Relaxed point defects in Te3Sr4BiLi (Pnma)

Each is one defect in a periodic cell, named by the atoms that it adds and removes. Nearby atoms may have rearranged, and its site needn't be the most stable one. Unless it was free, the lattice is the bulk crystal's, which may come from another functional.

One Te vacancy (Bi8Li8Sr32Te23), relaxed in r2SCAN+rVV10:
71
Lattice="-8.2511 0 9.4767 8.2511 0 9.4767 0 15.9348 18.9533" pbc="T T T"
Te -2.028 0.064 3.544
Sr 0.801 1.861 3.537
Te -0.757 3.961 5.908
Sr 0.589 1.884 8.241
Sr 0.59 6.069 8.247
Sr -3.404 1.889 10.603
Sr 4.891 1.903 10.598
Bi -0.652 3.964 10.644
Te 2.09 0.062 10.664
Li 2.087 3.974 10.672
Te -2.045 0.063 13.026
Bi -4.767 3.969 13.036
Li -2.032 3.964 13.016
Bi 3.489 3.977 13.039
Li 6.228 3.952 13.013
Te -2.034 7.903 13.03
Sr 0.769 1.9 13.089
Sr 0.767 6.054 13.085
Sr -0.768 9.879 15.346
Sr -3.534 1.885 15.447
Sr 4.725 1.885 15.444
Te -0.77 3.972 15.408
Sr -3.532 6.071 15.445
Sr 4.727 6.071 15.437
Te 2.035 8.027 15.4
Sr 0.608 1.887 17.732
Sr 0.596 6.08 17.719
Te -4.9 3.982 17.764
Te 3.356 3.986 17.757
Te -2.093 8.027 17.766
Te 6.158 8.024 17.766
Sr -4.893 9.879 17.827
Sr 3.358 9.879 17.824
Li -2.097 11.974 17.76
Bi 0.637 11.96 17.79
Bi -0.634 3.972 20.117
Li 2.097 4.008 20.139
Sr -3.358 6.057 20.085
Sr 4.897 6.058 20.082
Te -6.158 7.907 20.144
Te 2.091 7.9 20.14
Te -3.339 11.966 20.149
Sr -0.596 9.861 20.184
Te 4.895 11.946 20.152
Sr -0.543 14.073 20.184
Sr 3.509 14.05 22.442
Te -2.034 7.909 22.505
Sr -4.719 9.868 22.471
Sr 3.527 9.853 22.467
Te 0.769 11.945 22.506
Sr -4.715 14.048 22.464
Sr 0.764 6.054 22.566
Sr -0.778 9.879 24.829
Sr -0.774 14.03 24.82
Te 2.03 8.025 24.884
Li -6.22 11.991 24.901
Bi -3.498 11.975 24.885
Li 2.027 11.955 24.89
Bi 4.76 11.961 24.859
Te 2.03 15.873 24.87
Li -2.104 11.982 27.243
Te -2.102 15.868 27.249
Te 6.167 15.871 27.244
Bi 0.635 11.955 27.262
Sr 3.355 14.03 27.302
Sr -4.935 14.069 27.384
Sr -0.595 9.857 29.659
Sr -0.596 14.046 29.666
Te 0.772 11.954 31.985
Sr -0.774 14.032 34.292
Te 2.034 15.868 34.366
